Relaxed point defects in CuInSnS4 (Imma)

Each is one defect in a periodic cell, named by the atoms that it adds and removes. Nearby atoms may have rearranged, and its site needn't be the most stable one. Unless it was free, the lattice is the bulk crystal's, which may come from another functional.

Sn in place of one Cu atom (Cu7In8S32Sn9, charge +3), loosely relaxed in r2SCAN+rVV10:
56
Lattice="-7.4341 7.3919 0 -7.4341 -7.3919 0 0 7.3919 10.4651" pbc="T T T"
S -9.307 -1.906 0.084
S -5.567 -1.907 0.086
S -13.001 -1.783 0.086
S -1.873 -1.783 0.083
Sn -7.445 -5.536 1.211
Cu -7.438 1.838 1.205
Sn -9.35 -1.777 2.633
Sn -5.505 -1.774 2.636
S -7.432 -0.06 2.573
S -11.183 -0.02 2.614
S -3.668 -0.018 2.61
S -11.186 3.711 2.62
S -3.669 3.709 2.617
S -7.433 3.756 2.568
Sn -9.348 5.473 2.63
Sn -5.506 5.471 2.634
S -7.427 -3.639 2.686
S -7.424 7.343 2.684
Cu -11.196 1.848 4.022
Cu -3.66 1.847 4.021
S -9.251 -1.854 5.16
S -5.603 -1.855 5.162
In -7.428 -0.007 5.193
S -9.251 1.85 5.195
S -5.611 1.852 5.199
In -7.429 3.71 5.19
S -9.25 5.558 5.158
S -5.605 5.56 5.16
S -9.238 9.243 5.334
S -5.63 9.244 5.331
In -7.433 7.383 5.386
In -7.431 11.105 5.385
Cu -3.715 5.536 6.448
Cu -11.148 5.535 6.451
Sn -9.302 1.847 7.682
Sn -5.571 1.85 7.692
S -7.433 0.06 7.831
S -7.434 3.634 7.828
S -11.138 3.653 7.837
S -3.738 3.655 7.842
S -11.174 7.436 7.835
S -3.706 7.434 7.83
S -7.436 7.42 7.944
Sn -9.299 9.242 7.872
Sn -5.577 9.239 7.87
S -7.433 11.058 7.941
Cu -7.435 5.487 9.242
Cu -7.435 13.001 9.243
S -1.971 9.244 10.331
In -11.24 3.77 10.443
In -3.635 3.767 10.447
In -11.068 7.328 10.442
In -3.806 7.325 10.437
S -12.904 9.244 10.35
S -9.351 9.244 10.425
S -5.517 9.242 10.423

Sn in place of one Cu atom (Cu7In8S32Sn9, charge +1), loosely relaxed in r2SCAN+rVV10:
56
Lattice="-7.4341 7.3919 0 -7.4341 -7.3919 0 0 7.3919 10.4651" pbc="T T T"
In -11.134 -3.668 0.024
In -3.7 -0.019 0.023
S -5.56 -1.852 0.07
S -9.322 -1.838 0.076
S -9.325 5.54 0.086
S -5.563 5.556 0.072
Cu -7.381 1.858 1.17
Sn -7.067 -5.541 1.48
Sn -5.604 -1.74 2.621
S -11.285 0.018 2.575
S -3.7 -0.047 2.638
S -7.454 0.057 2.582
S -11.289 3.665 2.589
S -7.456 3.654 2.592
S -3.698 3.748 2.638
Sn -5.605 5.439 2.623
S -7.598 -3.403 2.699
Sn -9.403 -1.647 2.666
Sn -9.413 5.341 2.674
S -7.607 7.101 2.699
Cu -11.201 1.841 4.036
Cu -3.678 1.859 3.974
S -9.304 -1.804 5.204
S -5.61 -1.834 5.172
In -7.466 -0.005 5.224
S -5.62 1.85 5.159
In -7.464 3.704 5.23
S -9.304 5.501 5.21
S -5.609 5.535 5.173
S -9.279 1.848 5.28
In -0.025 3.747 5.321
In -7.461 7.345 5.321
S -9.24 9.242 5.294
S -5.661 9.241 5.299
Cu -11.151 5.465 6.497
Cu -3.715 5.603 6.497
Sn -5.468 1.847 7.607
S -7.403 0.042 7.833
Sn -9.236 1.846 7.82
S -7.401 3.65 7.833
S -3.662 3.697 7.762
S -11.095 7.389 7.753
S -11.116 3.635 7.876
S -7.41 7.426 7.905
S -3.684 7.45 7.87
Sn -9.263 9.242 7.853
Sn -5.546 9.24 7.86
S -7.409 11.058 7.907
Cu -7.459 5.515 9.222
Cu -7.467 12.977 9.23
S -5.425 1.852 10.085
In -3.679 3.748 10.37
In -11.113 7.346 10.361
S -9.328 9.244 10.398
S -5.476 9.244 10.418
S -9.218 1.852 10.457

In in place of one Cu atom (Cu7In9S32Sn8, charge +2), relaxed in r2SCAN+rVV10:
56
Lattice="-7.4341 7.3919 0 -7.4341 -7.3919 0 0 7.3919 10.4651" pbc="T T T"
S -9.307 -1.903 0.08
S -5.566 -1.902 0.082
S -12.997 -1.791 0.083
S -1.876 -1.789 0.081
In -7.44 -5.539 1.208
Cu -7.437 1.838 1.213
Sn -9.344 -1.781 2.633
Sn -5.517 -1.78 2.635
S -11.186 -0.015 2.616
S -7.433 -0.046 2.586
S -3.671 -0.014 2.612
S -11.188 3.713 2.616
S -7.435 3.742 2.581
S -3.67 3.711 2.614
Sn -9.344 5.48 2.631
Sn -5.517 5.478 2.634
S -7.432 -3.583 2.702
S -7.43 7.284 2.698
Cu -11.187 1.853 4.021
Cu -3.672 1.851 4.021
S -9.255 -1.843 5.169
S -5.604 -1.842 5.169
In -7.43 -0.001 5.209
S -9.254 1.851 5.216
S -5.611 1.851 5.218
In -7.43 3.703 5.206
S -9.253 5.545 5.166
S -5.605 5.546 5.167
S -9.237 9.244 5.318
S -5.631 9.245 5.318
In -7.432 7.38 5.354
In -7.432 11.11 5.36
Cu -11.149 5.536 6.448
Cu -3.717 5.533 6.447
Sn -9.309 1.849 7.719
Sn -5.561 1.849 7.724
S -7.433 0.061 7.844
S -7.431 3.634 7.84
S -11.149 3.661 7.829
S -3.725 3.661 7.833
S -11.159 7.426 7.829
S -3.715 7.427 7.825
S -7.432 7.429 7.929
Sn -9.296 9.241 7.858
Sn -5.572 9.241 7.858
S -7.43 11.052 7.934
Cu -7.433 5.501 9.237
Cu -7.433 12.988 9.248
S -12.86 9.241 10.322
S -2.009 9.242 10.312
In -11.069 7.338 10.443
In -3.8 7.337 10.438
S -9.328 9.242 10.408
S -5.537 9.241 10.41
In -11.072 11.146 10.445
In -3.799 11.146 10.441

In in place of one Sn atom (Cu8In9S32Sn7, charge -1), relaxed in r2SCAN+rVV10:
56
Lattice="-7.4341 7.3919 0 -7.4341 -7.3919 0 0 7.3919 10.4651" pbc="T T T"
S -9.338 -1.853 0.069
S -5.556 -1.852 0.058
S -1.905 -1.838 0.068
S -5.552 5.546 0.063
Cu -7.434 -5.552 1.225
Cu -7.432 1.847 1.235
S -7.436 -3.657 2.603
Sn -9.294 -1.856 2.613
Sn -5.573 -1.847 2.616
S -11.145 -0.039 2.62
S -7.44 -0.039 2.605
S -3.712 -0.036 2.627
S -11.148 3.728 2.623
S -7.437 3.734 2.602
S -3.717 3.733 2.623
Sn -5.575 5.545 2.616
Sn -9.293 5.551 2.613
S -7.436 7.353 2.609
Cu -11.156 1.859 4.007
Cu -3.719 1.856 4.007
S -9.245 -1.859 5.157
S -5.593 -1.844 5.171
In -7.434 -0.006 5.239
In -7.436 3.701 5.235
S -5.598 5.542 5.168
S -9.244 5.557 5.157
S -9.257 1.847 5.286
S -5.614 1.849 5.291
In -7.412 7.409 5.256
S -9.266 9.24 5.293
S -5.618 9.239 5.269
In -7.411 11.07 5.253
Cu -3.7 5.536 6.448
Cu -11.127 5.549 6.455
Sn -9.32 1.848 7.845
Sn -5.573 1.849 7.85
S -11.119 3.676 7.837
S -3.724 3.655 7.827
S -11.156 7.438 7.829
S -3.687 7.414 7.836
In -5.576 9.243 7.847
S -7.425 0.045 7.866
S -7.426 3.651 7.863
S -7.467 7.418 7.857
Sn -9.267 9.244 7.85
S -7.465 11.069 7.858
Cu -7.449 5.544 9.242
Cu -7.452 12.947 9.243
S -9.317 1.849 10.402
S -5.537 1.849 10.409
In -3.737 7.409 10.44
S -9.324 9.239 10.409
S -5.532 9.242 10.425
In -3.737 11.072 10.441
In -3.714 3.699 10.454
In -11.149 7.39 10.455
